Relaxed structures from a DFT study of SiH3OCH(CH2N(CH3)2)(CH3) adsorbed on Ni/Si-terminated NiSi(111)

They can include metastable forms and reference structures, such as a clean host or a free molecule. Learned potentials proposed many of the starting structures, and made any amorphous part.

A slab (C5H15NNi42OSi49), relaxed in rev-vdW-DF2 with the first 51 atoms held:
113
Lattice="12.2077 0 0 -3.6401 9.4845 0 0 0 27.5" pbc="T T F"
Si 10.925 0.632 6
Si 5.643 3.794 6
Si 0.36 6.955 6
Ni 10.224 2.833 6.214
Ni 4.942 5.995 6.214
Ni -0.341 9.156 6.214
Si 5.426 0.475 6.349
Si 0.144 3.637 6.349
Si 7.069 6.798 6.349
Si 1.746 1.488 6.425
Si 8.671 4.65 6.425
Si 3.389 7.811 6.425
Ni 3.874 2.291 6.56
Ni -1.409 5.453 6.56
Ni 5.516 8.614 6.56
Si 8.455 1.331 6.774
Si 3.172 4.492 6.774
Si -2.11 7.654 6.774
Ni 6.365 2.25 7.511
Ni 1.083 5.412 7.511
Ni 8.008 8.573 7.511
Ni -0.119 1.743 7.78
Ni 6.806 4.905 7.78
Ni 1.523 8.066 7.78
Si 9.998 2.662 8.517
Si 4.716 5.824 8.517
Si -0.567 8.985 8.517
Ni 2.372 1.702 8.731
Ni 9.297 4.863 8.731
Ni 4.015 8.025 8.731
Si 6.102 0.357 8.942
Si 4.499 2.505 8.866
Si 0.82 3.518 8.942
Si -0.783 5.667 8.866
Si 7.745 6.68 8.942
Si 6.142 8.828 8.866
Ni 8.229 1.16 9.077
Ni 2.947 4.321 9.077
Ni -2.336 7.483 9.077
Si 0.603 0.2 9.291
Si 7.528 3.361 9.291
Si 2.246 6.522 9.291
Ni 10.721 1.119 10.028
Ni 5.438 4.28 10.028
Ni 0.156 7.441 10.028
Ni 4.236 0.612 10.296
Ni -1.046 3.773 10.296
Ni 5.879 6.934 10.296
Si 2.147 1.531 11.033
Si 9.072 4.692 11.033
Si 3.789 7.854 11.033
Ni 1.444 3.714 11.219
Ni 8.374 6.88 11.225
Ni 6.703 0.568 11.27
Si 8.855 1.338 11.415
Si 5.165 2.388 11.448
Si 3.573 4.511 11.407
Si -1.693 7.676 11.433
Si -0.114 5.525 11.493
Si 6.811 8.685 11.495
Ni 0.381 0.003 11.574
Ni 7.312 3.172 11.576
Ni 2.02 6.327 11.577
Si -0.316 2.223 11.794
Si 6.612 5.392 11.79
Si 1.319 8.535 11.767
Ni 9.778 3.133 12.531
Ni 4.491 6.298 12.537
Ni -0.817 9.469 12.625
Ni 3.291 2.62 12.854
Ni -1.999 5.769 12.861
Ni 4.923 8.931 12.863
Si 1.261 3.447 13.604
Si 8.19 6.631 13.625
Si 6.549 0.246 13.666
Ni 5.767 2.516 13.652
Ni 0.448 5.676 13.722
Ni 7.323 8.842 13.733
Si 0.875 0.005 13.923
Si 7.89 3.213 13.934
Si 2.587 6.37 13.935
Ni 1.13 8.17 13.948
Si 9.49 1.246 14.031
Ni -0.512 1.86 13.988
Si 4.247 4.397 13.987
Ni 6.449 5.019 13.982
Si -1.072 7.535 14.036
Si 4.238 0.951 14.199
Si -1.089 4.064 14.258
Si 5.815 7.214 14.278
H 1.994 1.549 15.706
O 3.995 1.184 16.076
H 6.217 0.266 16.443
H 2.804 3.607 16.357
C 2.638 1.494 16.6
H 4.821 4.52 16.839
H -1.544 8.918 16.887
H 6.264 2.548 17.044
Si 5.418 1.331 17.133
C 2.717 2.895 17.194
C 2.165 0.357 17.482
H 1.784 3.138 17.738
H 1.158 0.59 17.861
C 4.543 4.352 17.889
N 3.913 3.031 18.041
H 3.861 5.162 18.212
H 2.833 0.17 18.333
H 5.155 0.762 18.485
H 5.456 4.391 18.498
C 3.638 2.774 19.459
H 3.141 1.807 19.588
H 2.992 3.565 19.885
H 4.585 2.754 20.016

A slab (C5H15NNi42OSi49), relaxed in rev-vdW-DF2 with the first 51 atoms held:
113
Lattice="12.2077 0 0 -3.6401 9.4845 0 0 0 27.5" pbc="T T F"
Si 10.925 0.632 6
Si 5.643 3.794 6
Si 0.36 6.955 6
Ni 10.224 2.833 6.214
Ni 4.942 5.995 6.214
Ni -0.341 9.156 6.214
Si 5.426 0.475 6.349
Si 0.144 3.637 6.349
Si 7.069 6.798 6.349
Si 1.746 1.488 6.425
Si 8.671 4.65 6.425
Si 3.389 7.811 6.425
Ni 3.874 2.291 6.56
Ni -1.409 5.453 6.56
Ni 5.516 8.614 6.56
Si 8.455 1.331 6.774
Si 3.172 4.492 6.774
Si -2.11 7.654 6.774
Ni 6.365 2.25 7.511
Ni 1.083 5.412 7.511
Ni 8.008 8.573 7.511
Ni -0.119 1.743 7.78
Ni 6.806 4.905 7.78
Ni 1.523 8.066 7.78
Si 9.998 2.662 8.517
Si 4.716 5.824 8.517
Si -0.567 8.985 8.517
Ni 2.372 1.702 8.731
Ni 9.297 4.863 8.731
Ni 4.015 8.025 8.731
Si 6.102 0.357 8.942
Si 4.499 2.505 8.866
Si 0.82 3.518 8.942
Si -0.783 5.667 8.866
Si 7.745 6.68 8.942
Si 6.142 8.828 8.866
Ni 8.229 1.16 9.077
Ni 2.947 4.321 9.077
Ni -2.336 7.483 9.077
Si 0.603 0.2 9.291
Si 7.528 3.361 9.291
Si 2.246 6.522 9.291
Ni 10.721 1.119 10.028
Ni 5.438 4.28 10.028
Ni 0.156 7.441 10.028
Ni 4.236 0.612 10.296
Ni -1.046 3.773 10.296
Ni 5.879 6.934 10.296
Si 2.147 1.531 11.033
Si 9.072 4.692 11.033
Si 3.789 7.854 11.033
Ni 1.443 3.713 11.224
Ni 8.374 6.882 11.225
Ni 6.7 0.566 11.275
Si 8.853 1.338 11.415
Si 3.574 4.511 11.411
Si -1.692 7.681 11.428
Si 5.161 2.387 11.453
Si -0.112 5.527 11.486
Si 6.809 8.685 11.495
Ni 0.378 0.003 11.566
Ni 7.307 3.171 11.575
Ni 2.022 6.327 11.576
Si -0.317 2.223 11.798
Si 6.612 5.393 11.788
Si 1.316 8.537 11.78
Ni 9.776 3.135 12.529
Ni 4.488 6.302 12.542
Ni -0.813 9.474 12.629
Ni 3.289 2.622 12.86
Ni -2 5.765 12.851
Ni 4.922 8.931 12.862
Si 1.261 3.443 13.614
Si 8.192 6.63 13.623
Si 6.544 0.243 13.671
Ni 5.755 2.516 13.661
Ni 0.45 5.676 13.713
Ni 7.328 8.848 13.732
Si 0.874 0.045 13.897
Si 7.886 3.223 13.924
Si 2.582 6.382 13.934
Si 9.483 1.249 14.027
Ni -0.523 1.874 13.997
Si 4.24 4.401 13.998
Ni 6.443 5.024 13.977
Si -1.075 7.525 14.014
Ni 1.122 8.18 13.973
Si 4.233 0.956 14.235
Si -1.094 4.076 14.257
Si 5.82 7.219 14.274
H 2.255 0.022 15.932
O 3.937 1.206 16.109
H 1.382 2.105 16.392
H 6.252 1.89 16.468
H 2.353 4.155 16.452
C 2.778 0.535 16.756
H 4.845 3.738 16.941
Si 4.957 2.267 17.112
H 0.235 8.227 17.202
C 1.88 1.654 17.265
C 2.271 4.042 17.543
C -0.384 8.965 17.734
H 1.227 4.253 17.842
H 1.084 1.249 17.916
N 2.682 2.688 17.941
H 2.935 4.779 18.015
H -1.263 8.441 18.142
H 5.073 1.763 18.51
H 0.197 9.378 18.568
C 2.663 2.561 19.401
H 2.946 1.544 19.701
H 1.659 2.785 19.808
H 3.387 3.263 19.838

A slab (C5H15NNi42OSi49), relaxed in rev-vdW-DF2 with the first 51 atoms held:
113
Lattice="12.2077 0 0 -3.6401 9.4845 0 0 0 27.5" pbc="T T F"
Si 10.925 0.632 6
Si 5.643 3.794 6
Si 0.36 6.955 6
Ni 10.224 2.833 6.214
Ni 4.942 5.995 6.214
Ni -0.341 9.156 6.214
Si 5.426 0.475 6.349
Si 0.144 3.637 6.349
Si 7.069 6.798 6.349
Si 1.746 1.488 6.425
Si 8.671 4.65 6.425
Si 3.389 7.811 6.425
Ni 3.874 2.291 6.56
Ni -1.409 5.453 6.56
Ni 5.516 8.614 6.56
Si 8.455 1.331 6.774
Si 3.172 4.492 6.774
Si -2.11 7.654 6.774
Ni 6.365 2.25 7.511
Ni 1.083 5.412 7.511
Ni 8.008 8.573 7.511
Ni -0.119 1.743 7.78
Ni 6.806 4.905 7.78
Ni 1.523 8.066 7.78
Si 9.998 2.662 8.517
Si 4.716 5.824 8.517
Si -0.567 8.985 8.517
Ni 2.372 1.702 8.731
Ni 9.297 4.863 8.731
Ni 4.015 8.025 8.731
Si 6.102 0.357 8.942
Si 4.499 2.505 8.866
Si 0.82 3.518 8.942
Si -0.783 5.667 8.866
Si 7.745 6.68 8.942
Si 6.142 8.828 8.866
Ni 8.229 1.16 9.077
Ni 2.947 4.321 9.077
Ni -2.336 7.483 9.077
Si 0.603 0.2 9.291
Si 7.528 3.361 9.291
Si 2.246 6.522 9.291
Ni 10.721 1.119 10.028
Ni 5.438 4.28 10.028
Ni 0.156 7.441 10.028
Ni 4.236 0.612 10.296
Ni -1.046 3.773 10.296
Ni 5.879 6.934 10.296
Si 2.147 1.531 11.033
Si 9.072 4.692 11.033
Si 3.789 7.854 11.033
Ni 1.443 3.713 11.218
Ni 8.368 6.878 11.227
Ni 6.707 0.571 11.266
Si 8.858 1.341 11.416
Si 3.575 4.512 11.407
Si -1.701 7.667 11.424
Si 5.165 2.387 11.46
Si -0.113 5.523 11.493
Si 6.813 8.686 11.496
Ni 0.382 0.005 11.577
Ni 7.305 3.17 11.582
Ni 2.021 6.326 11.578
Si -0.319 2.223 11.796
Si 6.608 5.391 11.796
Si 1.334 8.54 11.756
Ni 9.771 3.136 12.537
Ni 4.493 6.301 12.536
Ni -0.81 9.458 12.588
Ni 3.286 2.624 12.847
Ni -2 5.767 12.86
Ni 4.927 8.934 12.863
Si 1.265 3.446 13.613
Si 8.192 6.624 13.628
Si 6.543 0.262 13.659
Ni 5.737 2.511 13.69
Ni 0.444 5.673 13.723
Ni 7.347 8.846 13.729
Si 0.908 0.041 13.936
Si 7.871 3.206 13.938
Si 2.585 6.346 13.932
Ni 1.139 8.167 13.932
Si 9.496 1.245 14.03
Ni -0.508 1.865 13.991
Si 4.233 4.401 14.015
Ni 6.437 5.02 13.99
Si -1.072 7.542 14.016
Si 4.183 0.944 14.194
Si -1.092 4.067 14.259
Si 5.825 7.223 14.264
O 3.766 0.958 16.089
H 2.961 3.258 16.076
H 1.322 8.761 16.126
H 1.211 1.846 16.824
H -0.689 7.954 16.828
Si 2.674 2.069 16.94
H -2.773 8.801 16.868
C 0.849 9.416 16.888
H 6.286 1.103 17.028
C -0.215 8.592 17.593
C 5.583 0.59 17.703
C -2.604 8.937 17.945
N -1.249 9.459 18.178
H 0.298 0.176 18.32
H 3.196 2.471 18.278
H 0.247 7.923 18.344
H 2.498 9.298 18.25
H 5.202 1.325 18.424
H -2.757 7.97 18.459
C 2.601 0.225 19.606
H 3.617 0.597 19.785
H 1.889 0.988 19.952
H -1.191 8.788 20.199

A slab (C5H15NNi42OSi49), relaxed in rev-vdW-DF2 with the first 51 atoms held:
113
Lattice="12.2077 0 0 -3.6401 9.4845 0 0 0 27.5" pbc="T T F"
Si 10.925 0.632 6
Si 5.643 3.794 6
Si 0.36 6.955 6
Ni 10.224 2.833 6.214
Ni 4.942 5.995 6.214
Ni -0.341 9.156 6.214
Si 5.426 0.475 6.349
Si 0.144 3.637 6.349
Si 7.069 6.798 6.349
Si 1.746 1.488 6.425
Si 8.671 4.65 6.425
Si 3.389 7.811 6.425
Ni 3.874 2.291 6.56
Ni -1.409 5.453 6.56
Ni 5.516 8.614 6.56
Si 8.455 1.331 6.774
Si 3.172 4.492 6.774
Si -2.11 7.654 6.774
Ni 6.365 2.25 7.511
Ni 1.083 5.412 7.511
Ni 8.008 8.573 7.511
Ni -0.119 1.743 7.78
Ni 6.806 4.905 7.78
Ni 1.523 8.066 7.78
Si 9.998 2.662 8.517
Si 4.716 5.824 8.517
Si -0.567 8.985 8.517
Ni 2.372 1.702 8.731
Ni 9.297 4.863 8.731
Ni 4.015 8.025 8.731
Si 6.102 0.357 8.942
Si 4.499 2.505 8.866
Si 0.82 3.518 8.942
Si -0.783 5.667 8.866
Si 7.745 6.68 8.942
Si 6.142 8.828 8.866
Ni 8.229 1.16 9.077
Ni 2.947 4.321 9.077
Ni -2.336 7.483 9.077
Si 0.603 0.2 9.291
Si 7.528 3.361 9.291
Si 2.246 6.522 9.291
Ni 10.721 1.119 10.028
Ni 5.438 4.28 10.028
Ni 0.156 7.441 10.028
Ni 4.236 0.612 10.296
Ni -1.046 3.773 10.296
Ni 5.879 6.934 10.296
Si 2.147 1.531 11.033
Si 9.072 4.692 11.033
Si 3.789 7.854 11.033
Ni 6.725 0.551 11.22
Ni 1.442 3.717 11.226
Ni 8.347 6.893 11.272
Si 8.857 1.352 11.405
Si 3.581 4.507 11.422
Si -1.709 7.663 11.417
Si 5.169 2.362 11.492
Si -0.114 5.525 11.496
Si 6.806 8.711 11.458
Ni 0.38 0.01 11.581
Ni 7.303 3.164 11.578
Ni 2.023 6.328 11.577
Si -0.318 2.23 11.796
Si 6.614 5.378 11.761
Si 1.323 8.546 11.797
Ni 9.774 3.142 12.537
Ni -0.794 9.459 12.537
Ni 4.473 6.298 12.591
Ni 4.928 8.948 12.85
Ni 3.281 2.603 12.856
Ni -2 5.773 12.864
Si 6.547 0.285 13.615
Si 1.266 3.464 13.627
Ni 5.726 2.514 13.722
Ni 0.422 5.686 13.728
Si 8.184 6.582 13.669
Ni 7.383 8.834 13.683
Si 0.946 0.048 13.938
Si 7.865 3.192 13.932
Ni 6.415 5.011 13.942
Si 2.549 6.372 13.933
Si 9.517 1.24 14.009
Ni -0.489 1.861 13.989
Si 4.205 4.378 14.007
Si -1.071 7.569 14.03
Ni 1.131 8.19 13.992
Si 5.828 7.274 14.198
Si 4.189 0.907 14.259
Si -1.099 4.064 14.266
H 8.601 0.228 16.103
H 6.303 5.466 16.13
O 5.387 7.314 16.093
H 4.165 4.999 16.788
H 2.233 6.165 16.847
H 2.99 8.589 16.787
C 5.925 6.182 16.891
Si 4.467 8.572 16.942
H 7.889 7.034 17.067
C 4.729 5.535 17.569
C 7.096 6.651 17.728
C 2.426 6.26 17.925
N 3.848 6.556 18.158
H 5.061 4.786 18.313
H 7.503 5.795 18.288
H 1.814 7.088 18.309
H 5.017 8.888 18.292
H 2.122 5.324 18.429
H 6.831 7.444 18.44
C 4.093 6.757 19.589
H 5.155 6.957 19.773
H 3.514 7.622 19.942
H 3.792 5.866 20.172

A slab (C5H15NNi42OSi49), relaxed in rev-vdW-DF2 with the first 51 atoms held:
113
Lattice="12.2077 0 0 -3.6401 9.4845 0 0 0 27.5" pbc="T T F"
Si 10.925 0.632 6
Si 5.643 3.794 6
Si 0.36 6.955 6
Ni 10.224 2.833 6.214
Ni 4.942 5.995 6.214
Ni -0.341 9.156 6.214
Si 5.426 0.475 6.349
Si 0.144 3.637 6.349
Si 7.069 6.798 6.349
Si 1.746 1.488 6.425
Si 8.671 4.65 6.425
Si 3.389 7.811 6.425
Ni 3.874 2.291 6.56
Ni -1.409 5.453 6.56
Ni 5.516 8.614 6.56
Si 8.455 1.331 6.774
Si 3.172 4.492 6.774
Si -2.11 7.654 6.774
Ni 6.365 2.25 7.511
Ni 1.083 5.412 7.511
Ni 8.008 8.573 7.511
Ni -0.119 1.743 7.78
Ni 6.806 4.905 7.78
Ni 1.523 8.066 7.78
Si 9.998 2.662 8.517
Si 4.716 5.824 8.517
Si -0.567 8.985 8.517
Ni 2.372 1.702 8.731
Ni 9.297 4.863 8.731
Ni 4.015 8.025 8.731
Si 6.102 0.357 8.942
Si 4.499 2.505 8.866
Si 0.82 3.518 8.942
Si -0.783 5.667 8.866
Si 7.745 6.68 8.942
Si 6.142 8.828 8.866
Ni 8.229 1.16 9.077
Ni 2.947 4.321 9.077
Ni -2.336 7.483 9.077
Si 0.603 0.2 9.291
Si 7.528 3.361 9.291
Si 2.246 6.522 9.291
Ni 10.721 1.119 10.028
Ni 5.438 4.28 10.028
Ni 0.156 7.441 10.028
Ni 4.236 0.612 10.296
Ni -1.046 3.773 10.296
Ni 5.879 6.934 10.296
Si 2.147 1.531 11.033
Si 9.072 4.692 11.033
Si 3.789 7.854 11.033
Ni 6.729 0.563 11.211
Ni 1.435 3.713 11.226
Ni 8.365 6.88 11.216
Si 8.864 1.357 11.413
Si 3.573 4.504 11.415
Si -1.718 7.69 11.386
Ni 0.369 0.006 11.544
Si 5.168 2.369 11.498
Si -0.119 5.532 11.481
Si 6.808 8.688 11.502
Ni 7.303 3.176 11.578
Ni 2.026 6.334 11.579
Si -0.341 2.225 11.805
Si 6.603 5.39 11.798
Si 1.334 8.558 11.785
Ni 4.489 6.302 12.541
Ni 9.75 3.161 12.561
Ni -0.846 9.447 12.65
Ni 3.273 2.613 12.863
Ni -2.001 5.813 12.872
Ni 4.923 8.947 12.856
Si 6.554 0.318 13.609
Si 1.243 3.455 13.609
Si 8.187 6.66 13.608
Ni 5.713 2.55 13.729
Ni 0.465 5.691 13.694
Ni 7.352 8.896 13.738
Si 0.872 0.249 13.84
Si 9.446 1.267 14.034
Ni -0.584 1.957 14.016
Si 7.844 3.246 13.952
Si 4.211 4.415 14.03
Ni 6.42 5.054 13.996
Si 2.593 6.37 13.956
Si -1.005 7.505 14.037
Ni 1.179 8.194 13.972
Si 4.223 0.916 14.257
Si -1.117 4.149 14.27
Si 5.824 7.251 14.261
H -1.385 7.498 15.684
H 8.647 7.522 16.141
H 1.527 2.609 16.33
O 2.018 0.005 16.843
Si -2.384 8.005 16.916
H 6.866 8.884 16.858
H 3.15 2.415 17.049
H -0.352 1.197 17.109
C 2.071 2.388 17.261
C 1.674 1.025 17.791
C 7.059 8.596 17.9
C 0.175 0.889 18.027
H 1.839 3.171 17.999
H -1.845 7.075 17.956
H 6.904 7.513 17.997
N 8.46 8.928 18.253
H 6.362 9.129 18.567
H 2.231 0.823 18.729
H -0.189 1.498 18.873
C 8.731 8.537 19.652
H 8.589 7.454 19.758
H -2.441 8.779 19.919
H 8.044 9.065 20.334

A slab (C5H15NNi42OSi49), relaxed in rev-vdW-DF2 with the first 51 atoms held:
113
Lattice="12.2077 0 0 -3.6401 9.4845 0 0 0 27.5" pbc="T T F"
Si 10.925 0.632 6
Si 5.643 3.794 6
Si 0.36 6.955 6
Ni 10.224 2.833 6.214
Ni 4.942 5.995 6.214
Ni -0.341 9.156 6.214
Si 5.426 0.475 6.349
Si 0.144 3.637 6.349
Si 7.069 6.798 6.349
Si 1.746 1.488 6.425
Si 8.671 4.65 6.425
Si 3.389 7.811 6.425
Ni 3.874 2.291 6.56
Ni -1.409 5.453 6.56
Ni 5.516 8.614 6.56
Si 8.455 1.331 6.774
Si 3.172 4.492 6.774
Si -2.11 7.654 6.774
Ni 6.365 2.25 7.511
Ni 1.083 5.412 7.511
Ni 8.008 8.573 7.511
Ni -0.119 1.743 7.78
Ni 6.806 4.905 7.78
Ni 1.523 8.066 7.78
Si 9.998 2.662 8.517
Si 4.716 5.824 8.517
Si -0.567 8.985 8.517
Ni 2.372 1.702 8.731
Ni 9.297 4.863 8.731
Ni 4.015 8.025 8.731
Si 6.102 0.357 8.942
Si 4.499 2.505 8.866
Si 0.82 3.518 8.942
Si -0.783 5.667 8.866
Si 7.745 6.68 8.942
Si 6.142 8.828 8.866
Ni 8.229 1.16 9.077
Ni 2.947 4.321 9.077
Ni -2.336 7.483 9.077
Si 0.603 0.2 9.291
Si 7.528 3.361 9.291
Si 2.246 6.522 9.291
Ni 10.721 1.119 10.028
Ni 5.438 4.28 10.028
Ni 0.156 7.441 10.028
Ni 4.236 0.612 10.296
Ni -1.046 3.773 10.296
Ni 5.879 6.934 10.296
Si 2.147 1.531 11.033
Si 9.072 4.692 11.033
Si 3.789 7.854 11.033
Ni 6.726 0.551 11.219
Ni 1.445 3.721 11.223
Ni 8.345 6.894 11.27
Si 8.855 1.351 11.404
Si 3.581 4.528 11.407
Si -1.711 7.664 11.417
Si 5.17 2.366 11.479
Si -0.114 5.526 11.502
Si 6.801 8.708 11.46
Ni 0.378 0.012 11.585
Ni 7.303 3.17 11.579
Ni 2.024 6.334 11.583
Si -0.315 2.232 11.791
Si 6.604 5.382 11.768
Si 1.32 8.549 11.803
Ni 9.775 3.145 12.538
Ni -0.795 9.46 12.538
Ni 4.458 6.309 12.64
Ni 3.28 2.597 12.843
Ni -2.005 5.77 12.866
Ni 4.928 8.943 12.862
Si 6.54 0.29 13.605
Si 1.269 3.477 13.615
Ni 5.733 2.514 13.702
Ni 0.408 5.69 13.739
Si 8.172 6.571 13.658
Ni 7.383 8.832 13.68
Si 0.947 0.047 13.94
Si 7.864 3.213 13.941
Si 2.523 6.384 13.941
Si 9.531 1.255 13.966
Ni -0.477 1.865 13.985
Si 4.207 4.346 13.964
Ni 6.406 5.016 13.953
Si -1.079 7.57 14.027
Ni 1.119 8.204 14.002
Si 4.187 0.921 14.264
Si -1.107 4.061 14.284
Si 5.846 7.271 14.259
H 9.11 0.107 16.22
H 6.006 4.884 16.235
H 3.874 8.773 16.185
H 3.742 6.414 16.407
N 5.546 7.473 16.36
H 2.084 2.759 16.513
H 7.455 8.354 16.559
C 4.873 8.772 16.641
O 4.219 4.056 16.675
H 7.442 6.582 16.748
C 5.243 4.989 17.039
C 4.677 6.417 16.987
C 6.898 7.507 16.981
Si 2.751 3.743 17.403
H 1.943 4.994 17.535
H 4.789 8.905 17.733
H 4.437 6.766 18.009
H 6.796 7.627 18.073
H 6.2 3.554 18.329
C 5.864 4.599 18.372
H 6.732 5.231 18.605
H 2.957 3.168 18.769
H 5.138 4.7 19.195
